Relaxed crystal structures

Ca3SbBO3 (P63/mmc), relaxed in HSE06:
{"group": "P6_3/mmc", "cell": {"a": 5.136, "c": 12.802}, "sites": [["Ca", "2b", 0, 0, 0.25], ["Ca", "4f", "1/3", "2/3", 0.6136], ["Sb", "2a", 0, 0, 0], ["B", "2c", "1/3", "2/3", 0.25], ["O", "6h", 0.4875, 0.975, 0.25]]}

Ca2Mg2As2O (I4/mmm), relaxed in HSE06:
{"group": "I4/mmm", "cell": {"a": 4.213, "c": 15.005}, "sites": [["Ca", "4e", 0, 0, 0.1652], ["Mg", "4c", 0, 0.5, 0], ["As", "4e", 0, 0, 0.37], ["O", "2a", 0, 0, 0]]}

Ba5Sb2O2 (P4/mmm), relaxed in HSE06:
{"group": "P4/mmm", "cell": {"a": 5.354, "c": 10.51}, "sites": [["Ba", "1a", 0, 0, 0], ["Ba", "4i", 0, 0.5, 0.2817], ["Sb", "1c", 0.5, 0.5, 0], ["Sb", "1d", 0.5, 0.5, 0.5], ["O", "2g", 0, 0, 0.2424]]}

Ba5Sb2O2 (Pnma), relaxed in HSE06:
{"group": "Pnma", "cell": {"a": 7.471, "b": 22.289, "c": 7.572}, "sites": [["Sb", "8d", 0.4956, 0.1113, 0.005], ["O", "4a", 0, 0, 0], ["O", "4c", 0.9671, 0.25, 0.9249], ["Ba", "8d", 0.2497, 0.9957, 0.2488], ["Ba", "8d", 0.0145, 0.1435, 0.0304], ["Ba", "4c", 0.6274, 0.25, 0.8693]]}

Ba4Sb2O (I4mm), relaxed in HSE06:
{"group": "I4mm", "cell": {"a": 5.232, "c": 18.68}, "sites": [["Ba", "4b", 0, 0.5, 0], ["Ba", "2a", 0, 0, 0.1636], ["Ba", "2a", 0, 0, 0.8174], ["Sb", "2a", 0, 0, 0.3618], ["Sb", "2a", 0, 0, 0.6345], ["O", "2a", 0, 0, 0.0201]]}
